Relaxed point defects in C3B5N4 (R-3m)

Each is one defect in a periodic cell, named by the atoms that it adds and removes. Nearby atoms may have rearranged, and its site needn't be the most stable one. Unless it was free, the lattice is the bulk crystal's, which may come from another functional.

One N vacancy (B40C24N31), relaxed in r2SCAN:
95
Lattice="10.1032 0 0 -5.0516 8.7496 0 20.2064 -11.6661 10.4442" pbc="T T T"
C 3.845 0.697 0.027
C 5.055 1.395 0.012
B 7.58 1.456 0.017
B 5.055 2.915 0.02
C 7.581 2.976 0.018
C -1.313 3.674 0.034
C 6.371 3.675 0.005
C -1.313 5.071 0.018
C 3.739 5.071 0.039
C 6.371 5.071 0.004
C -2.522 5.769 0.005
B 0.003 5.831 0.017
C 2.529 5.769 0.035
B 5.055 5.831 0.016
B -2.523 7.289 0.02
B 2.529 7.29 0.009
C 5.055 7.351 0.039
C -1.206 8.05 0.012
C 3.845 8.05 0.035
C 1.213 0.696 0.087
C 8.896 0.696 0.053
C 0.003 1.395 0.088
B 2.529 1.456 0.072
B 0.003 2.915 0.073
C 2.53 2.976 0.087
C 1.319 3.675 0.088
C 3.739 3.674 0.057
C 1.319 5.072 0.053
C -3.838 8.049 0.057
B 10.075 1.445 3.449
B 11.364 3.677 3.449
B 7.571 -2.911 3.459
B 10.099 -2.914 3.466
B 12.628 -2.915 3.463
B 15.156 -2.911 3.463
N 6.312 -2.189 3.467
N 8.837 -2.185 3.469
N 11.363 -2.182 3.47
N 13.89 -2.185 3.468
B 6.311 -0.727 3.46
B 8.832 -0.726 3.459
B 11.363 -0.736 3.457
B 13.896 -0.726 3.459
N 5.046 0.003 3.466
N 7.577 0.003 3.467
N 10.115 0.021 3.462
N 12.611 0.022 3.463
B 12.651 1.446 3.454
B 5.051 1.453 3.459
B 7.573 1.454 3.463
N 3.761 2.192 3.463
N 6.312 2.188 3.468
N 8.862 2.192 3.464
B 6.312 3.646 3.463
B 3.793 3.652 3.457
B 8.83 3.652 3.458
N 2.513 4.354 3.462
N 5.046 4.375 3.47
N 7.578 4.375 3.47
N 10.11 4.353 3.464
N 15.154 -7.291 6.933
N 17.68 -7.291 6.931
N 20.206 -7.291 6.941
N 22.732 -7.291 6.941
B 13.89 -6.562 6.949
B 16.418 -6.562 6.945
B 18.943 -6.562 6.948
N 13.891 -5.104 6.937
N 16.417 -5.104 6.933
N 18.943 -5.104 6.935
N 21.469 -5.104 6.939
B 12.628 -4.374 6.947
B 15.154 -4.374 6.949
B 17.68 -4.374 6.946
B 20.206 -4.374 6.948
N 12.628 -2.916 6.939
N 15.154 -2.916 6.941
N 17.68 -2.916 6.941
N 20.206 -2.916 6.937
B 11.365 -2.188 6.948
N 11.365 -0.729 6.935
N 13.891 -0.729 6.941
N 16.417 -0.729 6.947
N 18.943 -0.729 6.941
B 10.102 0 6.946
B 12.628 0 6.948
B 21.469 -6.562 6.951
B 13.891 -2.187 6.951
B 16.417 -2.187 6.954
B 18.944 -2.187 6.951
B 15.154 0 6.952
B 17.68 0.001 6.954
C 26.47 -10.97 10.441
C 20.209 -4.315 10.441
C 21.419 -3.617 10.438
